Relaxed point defects in Sr4Zr3O10 (Pbca)

Each is one defect in a periodic cell, named by the atoms that it adds and removes. Nearby atoms may have rearranged, and its site needn't be the most stable one. Unless it was free, the lattice is the bulk crystal's, which may come from another functional.

O in place of one Zr atom (O161Sr64Zr47, charge +1, atomic moments summing to 0.8 μB), loosely relaxed in r2SCAN:
272
Lattice="0 11.6633 0 -11.6338 5.8316 0 0 0 29.1255" pbc="T T T"
Zr -0.028 5.859 0.008
Zr -5.819 11.665 0.027
Zr -8.741 14.588 0.015
O -1.255 1.681 0.35
O -7.466 4.567 0.275
O -1.688 4.612 0.283
O -7.105 7.484 0.312
O -1.237 7.547 0.309
O -1.691 10.453 0.301
O -7.486 10.39 0.377
O -7.12 13.313 0.365
O -3.306 2.86 2.036
Sr -5.778 3.084 1.991
O -11.104 5.683 1.952
O -5.462 5.732 2.043
Sr -8.641 5.963 1.975
Sr -2.919 5.998 2.03
O -3.344 8.599 2.039
Sr -5.824 8.908 2
O -11.243 11.563 2.042
Sr -8.738 11.86 1.988
Sr -0.091 3.064 2.091
O -9.241 8.491 2.089
Sr -0.122 9.065 2.124
O -5.36 11.576 2.062
Sr -2.772 11.891 2.108
O -9.202 14.609 2.085
O -1.781 10.343 3.746
O -1.685 4.627 3.838
O -7.074 7.535 3.793
O -1.285 7.491 3.834
O -7.503 10.48 3.77
O -7.082 13.357 3.757
O -1.316 1.761 3.915
O -7.591 4.652 3.867
Zr -2.916 2.924 4.119
Zr -5.835 5.827 4.116
Zr -0.016 5.857 4.076
Zr -2.932 8.731 4.119
Zr -8.687 8.824 4.05
Zr -5.778 11.637 4.126
Zr -8.63 14.533 4.091
O -4.668 4.154 4.324
O -10.354 10.076 4.3
O -4.194 7.059 4.385
O -4.618 9.982 4.412
O -4.179 12.922 4.393
O -10.053 13.049 4.37
O -10.52 15.956 4.58
O -11.362 17.045 4.802
O -9.728 7.49 5.247
Sr -2.68 11.542 5.821
Sr -0.092 2.911 5.907
Sr -2.868 5.667 6.005
Sr -5.812 8.524 6.015
Sr -8.711 11.596 5.995
Sr -5.802 14.392 6.027
Sr -8.606 5.562 6.099
Sr -0.094 8.46 6.076
O -6.24 11.835 6.146
O -8.367 14.635 6.15
O -2.638 3.08 6.188
O -6.167 5.945 6.187
O -0.333 5.879 6.166
O -2.549 8.84 6.173
O -8.272 9.036 6.18
O -0.079 11.256 6.157
O -3.151 11.748 8.316
O -5.444 3.036 8.389
O -9.072 5.908 8.424
O -3.244 5.951 8.392
O -11.312 8.795 8.364
O -5.444 8.843 8.379
O -9.118 11.791 8.381
O -11.258 14.672 8.409
Sr -5.701 11.481 8.517
Sr -2.946 2.74 8.566
Sr -5.723 5.652 8.586
Sr -8.819 8.543 8.554
Sr -2.966 8.605 8.575
Sr -11.589 11.456 8.582
Sr -8.769 14.386 8.582
Sr -11.524 17.293 8.678
O -7.488 9.965 10.139
O -7.036 12.877 10.139
O -1.221 1.221 10.207
O -7.473 4.133 10.195
O -1.651 4.152 10.182
O -7.045 7.057 10.182
O -1.227 7.058 10.193
O -1.631 9.984 10.186
Zr -0.002 2.892 10.442
Zr -2.892 5.817 10.443
Zr -5.826 8.73 10.427
Zr -8.698 11.635 10.421
Zr -2.88 11.639 10.416
Zr -5.812 14.548 10.434
Zr -8.687 5.803 10.471
Zr -11.624 14.536 10.462
O -4.552 4.559 10.742
O -9.967 7.473 10.728
O -4.157 7.481 10.74
O -10.372 10.389 10.713
O -4.55 10.398 10.685
O -4.138 13.304 10.698
O -10.383 16.238 10.746
O -9.947 13.316 10.756
O -0.405 2.808 12.503
Sr -2.93 3.068 12.512
O -8.285 5.714 12.517
O -2.487 5.719 12.508
Sr -11.615 5.983 12.536
Sr -5.765 5.998 12.525
O -0.411 8.624 12.514
O -6.22 8.663 12.497
Sr -8.746 8.901 12.517
Sr -2.929 8.9 12.519
O -8.295 11.537 12.492
O -2.508 11.545 12.491
Sr -11.599 11.803 12.522
Sr -5.772 11.804 12.506
O -6.212 14.436 12.499
Sr -8.731 14.724 12.537
O -4.565 4.568 14.243
O -9.965 7.481 14.238
O -4.151 7.485 14.239
O -10.376 10.394 14.239
O -4.565 10.403 14.247
O -9.965 13.311 14.244
O -4.14 13.32 14.246
O -10.376 16.227 14.244
Zr -8.72 5.818 14.564
Zr -2.902 5.818 14.559
Zr -11.625 8.733 14.558
Zr -5.811 8.737 14.557
Zr -8.715 11.647 14.55
Zr -2.905 11.65 14.553
Zr -11.625 14.562 14.562
Zr -5.806 14.563 14.555
O -1.234 1.228 14.846
O -7.473 4.146 14.857
O -1.656 4.149 14.859
O -7.054 7.068 14.856
O -1.24 7.065 14.866
O -7.475 9.98 14.862
O -1.656 9.982 14.851
O -7.056 12.896 14.853
Sr -2.878 2.739 16.592
O -5.398 3 16.602
Sr -5.841 5.653 16.593
Sr -0.021 5.653 16.595
O -9.137 5.926 16.605
O -3.324 5.924 16.603
Sr -8.693 8.574 16.595
Sr -2.877 8.573 16.591
O -11.215 8.833 16.603
O -5.397 8.841 16.602
Sr -5.839 11.488 16.593
Sr -0.026 11.487 16.595
O -9.133 11.751 16.598
O -3.315 11.754 16.601
Sr -8.692 14.399 16.592
O -11.213 14.672 16.605
O -1.253 1.248 18.372
O -7.471 4.163 18.367
O -1.653 4.164 18.368
O -7.068 7.081 18.37
O -1.251 7.08 18.368
O -7.471 9.995 18.372
O -1.653 9.997 18.371
O -7.069 12.911 18.37
Zr -5.808 2.917 18.677
Zr -8.73 5.832 18.679
Zr -2.914 5.832 18.675
Zr -11.625 8.748 18.678
Zr -5.806 8.749 18.676
Zr -8.733 11.664 18.674
Zr -2.917 11.664 18.677
Zr -11.625 14.581 18.677
O -4.568 4.573 18.931
O -9.973 7.489 18.941
O -4.154 7.491 18.935
O -10.385 10.405 18.928
O -4.569 10.408 18.932
O -9.971 13.322 18.933
O -4.155 13.322 18.935
O -10.383 16.237 18.938
Sr -0.06 0.158 20.546
Sr -5.866 5.993 20.546
Sr -0.058 5.991 20.544
Sr -8.666 8.916 20.546
Sr -5.88 11.822 20.546
Sr -8.671 14.746 20.549
Sr -2.857 3.085 20.551
Sr -2.855 8.911 20.551
O -0.363 2.801 20.729
O -8.353 5.717 20.727
O -2.55 5.718 20.729
O -6.177 8.631 20.728
O -0.362 8.623 20.728
O -2.553 11.549 20.731
O -8.369 11.55 20.728
O -6.182 14.456 20.727
O -3.302 2.822 22.948
O -11.247 5.718 22.933
O -3.294 8.632 22.947
O -11.275 11.575 22.947
O -5.478 5.729 22.951
O -9.08 8.654 22.951
O -5.493 11.581 22.959
O -9.082 14.477 22.957
Sr -5.787 3.086 23.119
Sr -8.762 6.007 23.11
Sr -2.977 5.999 23.113
Sr -11.577 8.94 23.108
Sr -5.78 8.93 23.118
Sr -8.78 11.834 23.118
Sr -2.995 11.841 23.112
Sr -11.584 14.744 23.11
O -1.261 1.68 24.692
O -1.669 4.595 24.747
O -1.255 7.514 24.746
O -1.671 10.424 24.702
O -7.495 4.602 24.769
O -7.072 7.515 24.755
O -7.492 10.43 24.762
O -7.077 13.356 24.783
Zr -0.022 0.024 24.951
Zr -2.913 2.934 24.987
Zr -5.826 5.85 24.994
Zr -0.016 5.857 24.989
Zr -8.727 8.768 24.996
Zr -2.909 8.771 24.986
Zr -5.847 11.687 25.009
Zr -8.741 14.606 25
O -4.571 4.187 25.318
O -10.002 7.111 25.297
O -4.172 7.105 25.304
O -10.383 10.027 25.304
O -4.568 10.03 25.312
O -9.994 12.939 25.309
O -4.183 12.939 25.311
O -10.401 15.855 25.319
Sr -8.745 5.688 27.05
O -0.491 11.787 27.031
O -2.487 3.014 27.068
Sr -2.938 5.682 27.068
O -0.411 5.943 27.076
O -6.24 5.956 27.071
Sr -11.605 8.642 27.053
Sr -5.803 8.602 27.069
O -8.326 8.872 27.09
O -2.502 8.863 27.07
Sr -8.771 11.518 27.086
Sr -3.007 11.498 27.068
O -6.245 11.771 27.1
Sr -11.618 14.411 27.081
Sr -5.817 14.427 27.077
O -8.367 14.701 27.098
O -10.016 7.122 28.716
O -4.579 4.178 28.814
O -4.164 7.092 28.814
O -10.383 10.029 28.839
O -4.596 9.997 28.816
O -9.981 12.932 28.839
O -4.199 12.953 28.809
O -10.404 15.891 28.868
Zr -0.055 0.048 29.005
Zr -2.921 2.933 29.103
Zr -5.82 5.848 29.1
Zr -8.756 8.749 29.114
Zr -2.911 8.766 29.119

Sr in place of one O atom (O159Sr65Zr48, charge +2), relaxed in r2SCAN:
272
Lattice="0 11.6633 0 -11.6338 5.8316 0 0 0 29.1255" pbc="T T T"
O -1.25 1.668 0.312
O -7.487 4.571 0.292
O -1.668 4.588 0.316
O -7.077 7.481 0.334
O -1.263 7.494 0.295
O -7.481 10.404 0.316
O -1.675 10.43 0.269
O -7.069 13.32 0.295
Sr -5.827 3.045 1.995
Sr -0.046 3.092 2.011
O -5.394 5.64 2.031
O -11.224 5.704 2.014
Sr -8.71 5.996 1.991
Sr -2.883 6.016 2.012
O -9.185 8.666 2.037
O -3.306 8.727 1.999
Sr -5.83 8.904 2.016
Sr -0.01 8.872 1.985
O -5.408 11.566 2.043
Sr -8.726 11.824 2.009
Sr -2.891 11.876 1.983
O -9.14 14.447 2.039
O -3.261 2.89 2.099
O -11.296 11.589 2.102
O -1.241 1.665 3.839
O -7.488 4.581 3.806
O -7.137 7.466 3.752
O -7.477 10.398 3.822
O -1.696 10.461 3.788
O -7.085 13.337 3.801
O -1.325 7.492 3.86
Zr -2.948 8.855 4.02
Zr -11.615 17.433 4.035
O -1.696 4.639 4.076
Zr -5.855 5.83 4.057
O -4.318 7.256 4.137
Zr -8.732 8.749 4.064
Zr -5.822 11.692 4.1
Zr -8.748 14.565 4.108
Zr -2.913 2.947 4.165
Zr -11.626 11.691 4.166
O -9.98 7.05 4.338
O -10.435 15.769 4.276
O -10.425 9.991 4.408
O -4.551 10.089 4.389
O -9.965 12.9 4.424
O -4.214 12.998 4.367
O -4.509 4.264 4.498
Sr -3.061 6.194 5.783
Sr -11.493 8.284 5.846
Sr -8.627 5.699 5.978
Sr -5.89 8.648 5.958
Sr -0.108 8.704 6
Sr -8.658 11.456 6.004
Sr -2.853 11.602 5.983
Sr -5.893 14.42 5.978
O -6.1 6.047 6.144
O -2.674 8.73 6.132
O -8.402 8.787 6.143
O -0.302 11.598 6.143
O -8.36 14.782 6.146
O -6.186 11.767 6.158
O -2.507 2.695 6.269
O -0.35 6.122 6.283
Sr -1.488 4.45 7.47
O -3.24 5.958 8.295
O -5.604 2.924 8.421
O -9.02 5.838 8.397
O -5.526 8.854 8.397
O -3.323 11.651 8.43
O -8.77 11.884 8.417
O -11.208 14.605 8.42
Sr -8.668 14.516 8.541
Sr -5.735 5.672 8.551
Sr -8.661 8.542 8.565
Sr -3.016 8.659 8.569
Sr -5.858 11.479 8.565
Sr -11.554 17.329 8.591
Sr -3.2 2.423 8.691
Sr -11.153 12.053 8.699
O -1.653 4.139 9.911
O -1.285 1.267 10.192
O -7.049 7.048 10.183
O -1.238 7.099 10.224
O -1.627 9.994 10.156
O -7.485 4.146 10.292
O -7.484 9.944 10.253
Zr -2.856 5.812 10.426
O -6.976 12.851 10.377
Zr -0.021 2.947 10.481
Zr -8.703 5.831 10.465
Zr -5.814 8.71 10.473
Zr -2.892 11.588 10.519
Zr -8.626 11.651 10.522
Zr -11.622 14.626 10.511
Zr -5.844 14.568 10.524
O -9.993 7.518 10.638
O -10.394 10.437 10.647
O -4.511 4.525 10.691
O -4.153 7.433 10.694
O -9.971 13.294 10.724
O -4.534 10.334 10.805
O -4.173 13.264 10.808
O -10.387 16.266 10.783
O -0.422 2.873 12.481
O -2.463 5.656 12.47
O -8.326 5.776 12.528
Sr -5.784 5.947 12.543
O -6.22 8.576 12.528
O -0.398 8.651 12.53
O -2.459 11.494 12.538
Sr -2.957 3.049 12.591
Sr -11.593 6.012 12.583
Sr -8.722 8.873 12.554
Sr -2.933 8.857 12.566
O -8.309 11.513 12.553
Sr -11.572 11.843 12.563
Sr -5.773 11.82 12.578
O -6.21 14.525 12.562
Sr -8.737 14.76 12.574
O -4.155 7.444 14.242
O -9.991 7.478 14.234
O -4.54 4.543 14.257
O -10.379 10.395 14.267
O -4.542 10.363 14.261
O -9.962 13.308 14.254
O -4.167 13.283 14.263
O -10.372 16.224 14.261
Zr -8.722 5.826 14.599
Zr -2.894 5.802 14.575
Zr -11.619 8.745 14.6
Zr -5.806 8.716 14.587
Zr -8.719 11.643 14.609
Zr -2.9 11.629 14.599
Zr -11.615 14.567 14.602
Zr -5.809 14.565 14.616
O -1.234 1.23 14.836
O -1.227 7.05 14.836
O -1.664 4.131 14.871
O -7.48 4.153 14.88
O -7.063 7.063 14.899
O -7.466 9.971 14.878
O -1.648 9.97 14.905
O -7.055 12.894 14.888
Sr -2.871 2.739 16.638
O -5.384 3.019 16.632
Sr -5.823 5.669 16.638
Sr -0.027 5.662 16.636
O -9.156 5.939 16.623
O -3.294 5.915 16.607
Sr -8.685 8.575 16.64
Sr -2.871 8.562 16.638
O -11.217 8.833 16.614
O -5.385 8.818 16.619
Sr -5.833 11.476 16.635
Sr -0.031 11.487 16.632
O -9.142 11.748 16.63
O -3.309 11.754 16.623
Sr -8.688 14.401 16.639
O -11.204 14.648 16.625
O -1.252 1.255 18.383
O -7.46 4.174 18.382
O -1.641 4.169 18.382
O -7.073 7.089 18.382
O -1.252 7.085 18.386
O -7.454 10.004 18.38
O -1.64 10.001 18.384
O -7.069 12.919 18.382
Zr -5.805 2.917 18.709
Zr -8.728 5.833 18.701
Zr -2.906 5.829 18.704
Zr -11.62 8.747 18.711
Zr -5.801 8.745 18.701
Zr -8.724 11.663 18.711
Zr -2.907 11.663 18.708
Zr -11.62 14.578 18.71
O -4.562 4.577 18.949
O -4.148 7.486 18.94
O -10.379 10.404 18.948
O -4.561 10.405 18.941
O -10.379 16.236 18.944
O -9.968 7.493 18.952
O -9.964 13.32 18.96
O -4.15 13.321 18.95
Sr -0.047 0.156 20.569
Sr -2.852 3.078 20.574
Sr -5.867 5.99 20.571
Sr -0.047 5.988 20.574
Sr -8.66 8.903 20.572
Sr -2.852 8.903 20.57
Sr -5.863 11.819 20.57
Sr -8.666 14.746 20.574
O -0.363 2.796 20.742
O -8.359 5.718 20.741
O -2.537 5.711 20.74
O -6.168 8.624 20.74
O -0.36 8.626 20.744
O -8.35 11.534 20.745
O -2.539 11.543 20.744
O -6.175 14.463 20.745
O -11.26 5.724 22.948
O -3.279 8.621 22.945
O -3.272 2.808 22.957
O -5.459 5.714 22.955
O -9.08 8.637 22.955
O -11.269 11.538 22.955
O -5.454 11.551 22.952
O -9.089 14.459 22.951
Sr -5.76 3.079 23.135
Sr -8.775 5.998 23.133
Sr -2.966 5.989 23.131
Sr -11.573 8.907 23.132
Sr -5.764 8.911 23.131
Sr -8.778 11.822 23.132
Sr -2.966 11.833 23.131
Sr -11.576 14.744 23.131
O -1.253 1.664 24.74
O -1.25 7.491 24.74
O -1.655 10.408 24.726
O -7.069 13.325 24.742
O -7.477 4.577 24.755
O -1.662 4.58 24.756
O -7.066 7.497 24.754
O -7.474 10.411 24.754
Zr -0.008 0.009 24.988
Zr -2.902 2.924 25
Zr -5.824 5.838 24.997
Zr -0.009 5.836 24.994
Zr -8.72 8.756 24.999
Zr -2.902 8.757 24.983
Zr -5.825 11.671 24.996
Zr -8.72 14.584 24.993
O -4.558 4.178 25.315
O -9.984 7.094 25.308
O -4.169 7.094 25.308
O -10.377 10.008 25.313
O -4.557 10.01 25.304
O -9.99 12.924 25.309
O -4.169 12.929 25.311
O -10.376 15.841 25.307
O -2.49 3.011 27.084
Sr -8.754 5.656 27.065
Sr -2.941 5.672 27.069
O -6.234 5.933 27.075
O -0.415 5.927 27.081
Sr -11.603 8.586 27.07
Sr -5.796 8.581 27.057
O -2.485 8.847 27.053
O -8.316 8.857 27.079
Sr -8.753 11.51 27.074
Sr -2.945 11.509 27.073
O -6.228 11.775 27.074
O -0.424 11.773 27.059
Sr -11.603 14.408 27.057
Sr -5.8 14.412 27.069
O -8.323 14.656 27.071
O -4.577 4.15 28.805
O -9.971 7.073 28.808
O -4.159 7.076 28.837
O -10.403 9.993 28.847
O -4.583 9.993 28.785
O -9.979 12.896 28.846
O -10.401 15.812 28.809
O -4.148 12.914 28.872
Zr -2.905 2.929 29.112
Zr -5.823 5.821 29.107
Zr -0.013 5.832 29.111
Zr -8.728 8.743 29.109
Zr -2.908 8.761 29.076
Zr -5.826 11.653 29.111
Zr -0.01 11.658 29.084
Zr -8.725 14.575 29.112

Sr in place of one O atom (O159Sr65Zr48, charge +4), loosely relaxed in r2SCAN:
272
Lattice="0 11.6633 0 -11.6338 5.8316 0 0 0 29.1255" pbc="T T T"
Zr -2.879 2.938 0.018
Zr -0.106 6.258 0.032
Zr -8.3 8.62 0.035
Sr -11.047 9.391 0.001
Zr -5.805 11.711 0.029
Zr -8.695 14.639 0.009
O -1.107 7.879 0.132
O -1.676 4.741 0.165
O -7.606 10.528 0.221
O -1.729 10.609 0.234
O -1.024 1.931 0.299
O -7.478 4.665 0.27
O -7.021 13.403 0.301
O -6.726 7.606 0.357
O -11.214 11.313 1.842
O -9.285 8.852 1.851
O -5.385 5.624 2.046
O -3.222 8.722 2.046
O -9.152 14.644 2.04
O -3.208 2.847 2.087
Sr -5.799 3.04 2.103
Sr -8.8 5.823 2.114
O -11.363 5.854 2.072
Sr -2.937 5.921 2.118
Sr -0.064 9.108 2.106
O -5.44 11.57 2.079
Sr -8.69 11.848 2.069
Sr -2.921 11.812 2.141
Sr -5.678 8.954 2.211
Sr -0.109 2.779 2.669
O -7.17 7.44 3.669
O -1.27 7.416 3.694
O -7.468 10.365 3.793
O -7.105 13.299 3.796
O -7.491 4.55 3.856
O -1.625 4.495 3.858
O -1.625 10.342 3.858
O -1.448 1.498 4.095
Zr -5.866 5.829 4.131
Zr -0.007 5.812 4.121
Zr -8.719 8.749 4.107
Zr -8.736 14.546 4.133
O -10.092 7.149 4.238
Zr -2.885 8.706 4.168
Zr -5.849 11.656 4.187
O -9.973 12.861 4.224
Zr -3.002 2.928 4.263
O -4.2 7.096 4.29
Zr -0.026 11.596 4.255
O -10.401 15.82 4.341
O -4.624 4.174 4.42
O -10.415 9.968 4.369
O -4.536 10.009 4.386
O -4.253 12.954 4.456
Sr -8.713 5.706 6.044
Sr -8.744 11.497 6.044
Sr -2.847 11.514 6.043
Sr -0.081 2.775 6.127
Sr -2.861 5.736 6.062
O -6.225 6.017 6.145
O -0.306 5.962 6.119
Sr -5.883 8.598 6.057
Sr -0.005 8.57 6.079
O -8.405 8.778 6.103
Sr -5.958 14.416 6.064
O -2.57 3.117 6.243
O -2.515 8.733 6.172
O -6.262 11.728 6.183
O -8.474 14.638 6.165
O -0.281 11.713 6.252
O -5.506 3.035 8.384
O -9.069 5.937 8.389
O -3.29 5.96 8.387
O -11.237 8.899 8.401
O -5.474 8.861 8.38
O -9.104 11.766 8.39
O -3.291 11.768 8.373
O -11.272 14.674 8.403
Sr -3.019 2.782 8.635
Sr -5.78 5.676 8.592
Sr -8.773 8.574 8.604
Sr -2.979 8.597 8.621
Sr -11.58 11.516 8.62
Sr -5.777 11.501 8.611
Sr -8.792 14.413 8.625
Sr -11.557 17.319 8.662
O -1.281 1.286 10.157
O -7.477 4.178 10.196
O -1.646 4.197 10.162
O -7.079 7.094 10.179
O -1.275 7.104 10.179
O -7.476 10.006 10.176
O -1.642 10.026 10.178
O -7.093 12.926 10.182
Zr -2.905 11.661 10.447
Zr -0.02 2.915 10.461
Zr -8.713 5.823 10.469
Zr -2.908 5.828 10.458
Zr -5.836 8.74 10.461
Zr -0.018 8.733 10.471
Zr -8.725 11.648 10.465
Zr -5.849 14.57 10.465
O -4.562 4.564 10.717
O -9.994 7.485 10.72
O -4.174 7.492 10.739
O -4.56 10.4 10.726
O -9.992 13.315 10.745
O -4.186 13.316 10.73
O -10.374 16.23 10.749
O -10.389 10.411 10.755
O -0.423 2.812 12.508
Sr -2.947 3.066 12.54
O -8.31 5.739 12.514
O -2.506 5.723 12.508
Sr -11.615 5.985 12.547
Sr -5.788 5.986 12.54
O -6.237 8.648 12.509
O -0.425 8.643 12.515
Sr -8.76 8.899 12.539
Sr -2.945 8.908 12.54
O -8.31 11.554 12.513
O -2.506 11.572 12.503
Sr -11.616 11.815 12.548
Sr -5.791 11.817 12.538
O -6.236 14.477 12.514
Sr -8.759 14.735 12.546
O -9.986 7.481 14.247
O -4.166 7.483 14.25
O -4.566 10.399 14.249
O -4.569 4.567 14.257
O -10.384 10.396 14.255
O -9.984 13.312 14.257
O -4.167 13.315 14.258
O -10.383 16.229 14.254
Zr -0.004 2.906 14.558
Zr -8.729 5.825 14.564
Zr -2.913 5.823 14.559
Zr -5.819 8.739 14.56
Zr -0.004 8.738 14.561
Zr -8.727 11.652 14.56
Zr -2.914 11.655 14.559
Zr -5.823 14.571 14.565
O -1.256 1.245 14.86
O -7.478 4.163 14.869
O -1.66 4.161 14.865
O -7.072 7.08 14.868
O -1.256 7.076 14.866
O -7.474 9.993 14.869
O -1.659 9.995 14.859
O -7.075 12.91 14.867
Sr -2.884 2.741 16.581
O -5.405 2.996 16.611
Sr -5.849 5.657 16.581
Sr -0.03 5.657 16.581
O -9.144 5.928 16.61
O -3.327 5.92 16.608
Sr -8.695 8.58 16.582
Sr -2.876 8.58 16.58
O -11.219 8.825 16.606
O -5.396 8.839 16.607
Sr -5.847 11.498 16.585
Sr -0.032 11.498 16.58
O -9.142 11.741 16.611
O -3.321 11.744 16.611
Sr -8.7 14.403 16.582
O -11.226 14.668 16.61
O -1.268 1.248 18.385
O -7.469 4.159 18.366
O -1.651 4.159 18.377
O -7.074 7.082 18.385
O -1.256 7.073 18.392
O -7.461 9.994 18.394
O -1.647 9.992 18.398
O -7.085 12.907 18.386
Zr -8.729 5.823 18.661
Zr -2.92 5.82 18.655
Zr -11.62 8.738 18.656
Zr -5.793 8.741 18.655
Zr -8.743 11.654 18.664
Zr -2.927 11.654 18.667
Zr -11.619 14.573 18.658
Zr -5.816 14.57 18.664
O -4.556 4.547 18.942
O -4.161 7.467 18.933
O -10.381 10.384 18.935
O -4.556 10.384 18.943
O -9.989 13.297 18.935
O -4.182 13.292 18.944
O -10.364 16.209 18.941
O -9.99 7.461 18.952
Sr -0.073 0.125 20.489
Sr -2.85 3.06 20.486
Sr -5.858 5.991 20.509
Sr -0.074 5.992 20.497
Sr -8.624 8.882 20.491
Sr -2.827 8.865 20.514
Sr -5.901 11.804 20.504
Sr -8.68 14.726 20.512
O -0.366 2.807 20.722
O -8.333 5.693 20.722
O -2.557 5.704 20.735
O -6.142 8.616 20.731
O -0.34 8.611 20.736
O -8.401 11.525 20.744
O -2.558 11.532 20.742
O -6.193 14.458 20.731
O -3.293 2.985 22.926
O -11.207 5.659 22.877
O -8.987 8.628 22.929
O -5.478 11.531 22.922
O -5.483 5.776 22.98
O -3.142 8.516 22.974
Sr -11.538 8.929 23.007
O -11.416 11.725 23.016
O -9.061 14.437 22.959
Sr -5.818 3.104 23.058
Sr -2.944 5.894 23.088
Sr -8.725 5.99 23.051
Sr -5.719 8.845 23.067
Sr -8.79 11.812 23.091
Sr -2.971 11.767 23.076
Sr -11.594 14.588 23.089
O -1.264 1.634 24.601
O -1.582 10.337 24.721
O -7.473 4.6 24.781
O -7.491 10.455 24.82
O -7.035 13.351 24.786
Zr -11.603 17.46 24.833
Zr -2.971 2.916 24.92
O -1.592 4.518 24.938
O -7.015 7.553 24.851
Zr -8.688 8.771 24.946
Zr -5.811 11.667 24.935
Zr -5.822 5.849 25.006
Zr -2.901 8.724 24.998
O -10.357 9.986 25.047
Zr -11.574 11.676 25.049
Zr -8.711 14.584 24.974
O -9.996 7.117 25.239
O -1.226 7.45 25.179
O -4.548 9.997 25.2
O -4.144 12.913 25.203
O -4.54 4.2 25.347
O -9.949 12.917 25.317
O -10.336 15.874 25.285
O -4.155 7.087 25.364
Sr -0.13 2.686 26.471
Sr -2.924 5.584 27.025
Sr -8.77 5.662 27.016
Sr -5.675 8.596 26.975
Sr -0.124 9.004 27.019
Sr -8.626 11.639 27.038
Sr -2.951 11.613 27.043
O -0.38 11.761 27.031
Sr -5.807 14.411 27.043
O -2.539 2.843 27.068
O -6.223 5.983 27.112
O -2.654 9.047 27.091
O -6.081 11.805 27.084
O -8.338 14.665 27.089
O -8.517 8.982 27.163
O -11.502 11.188 27.312
O -4.527 4.137 28.771
O -9.907 7.216 28.826
O -3.992 7.026 28.851
O -4.71 9.947 28.925
O -9.878 12.866 28.949
O -10.367 15.949 28.86
O -4.068 12.882 28.968
Zr -0.005 0.088 29.102
Zr -5.716 5.778 29.12
Zr -3.003 8.855 29.12
